Relaxed surfaces of NiPtSi3 (P-3m1)

Miller indices refer to the conventional cell with roughly a = 3.8 Å, c = 11.9 Å. A slab's termination, or an adsorbate's site, needn't be the most stable one. Unless it was free, the lattice is the bulk crystal's, which may come from another functional.

A (0001) slab (2 Ni, 2 Pt and 6 Si atoms), relaxed in RPBE:
10
Lattice="3.8292 0 0 -1.9146 3.3162 0 0 0 24.416" pbc="T T F"
Si 0 2.211 7.31
Pt 1.915 1.105 8.071
Si 0 0 9.691
Ni 1.915 1.105 10.663
Si 0 2.211 11.446
Si 1.915 1.105 12.97
Ni 0 2.211 13.753
Si 0 0 14.725
Pt 0 2.211 16.345
Si 1.915 1.105 17.106

A (0001) slab with H added as an adsorbate (1 H, 6 Ni, 6 Pt and 18 Si atoms), relaxed in RPBE with the first 21 atoms held:
31
Lattice="0 6.6323 0 -5.7438 3.3162 0 0 0 24.416" pbc="T T F"
Si -3.829 2.211 6.06
Si 0 2.211 6.06
Si -1.915 5.527 6.06
Pt -1.915 1.105 6.821
Pt -3.829 4.422 6.821
Pt 0 4.422 6.821
Si 0 0 8.441
Si -1.915 3.316 8.441
Si -3.829 6.632 8.441
Ni -1.915 1.105 9.413
Ni -3.829 4.422 9.413
Ni 0 4.422 9.413
Si -3.829 2.211 10.196
Si 0 2.211 10.196
Si -1.915 5.527 10.196
Si -1.915 1.105 11.72
Si -3.829 4.422 11.72
Si 0 4.422 11.72
Ni -3.829 2.211 12.503
Ni 0 2.211 12.503
Ni -1.915 5.527 12.503
Si -5.743 3.317 13.525
Si -1.916 3.317 13.525
Si -3.829 6.631 13.525
Pt -3.829 2.435 15.115
Pt -5.55 5.415 15.115
Pt -2.108 5.415 15.115
Si -1.915 1.105 15.668
Si 0 4.422 15.668
Si -3.829 4.422 16.463
H -3.829 4.422 17.97

A (0001) slab (6 Ni, 6 Pt and 18 Si atoms), relaxed in RPBE with the first 21 atoms held:
30
Lattice="0 6.6323 0 -5.7438 3.3162 0 0 0 24.416" pbc="T T F"
Si -3.829 2.211 6.06
Si 0 2.211 6.06
Si -1.915 5.527 6.06
Pt -1.915 1.105 6.821
Pt -3.829 4.422 6.821
Pt 0 4.422 6.821
Si 0 0 8.441
Si -1.915 3.316 8.441
Si -3.829 6.632 8.441
Ni -1.915 1.105 9.413
Ni -3.829 4.422 9.413
Ni 0 4.422 9.413
Si -3.829 2.211 10.196
Si 0 2.211 10.196
Si -1.915 5.527 10.196
Si -1.915 1.105 11.72
Si -3.829 4.422 11.72
Si 0 4.422 11.72
Ni -3.829 2.211 12.503
Ni 0 2.211 12.503
Ni -1.915 5.527 12.503
Si -1.913 3.315 13.466
Si -3.829 6.634 13.466
Si -0.001 6.632 13.466
Pt -0.005 2.214 15.092
Pt -1.91 5.53 15.092
Pt -3.829 8.837 15.092
Si -3.829 4.422 15.838
Si -1.915 1.105 15.863
Si 0 4.422 15.863
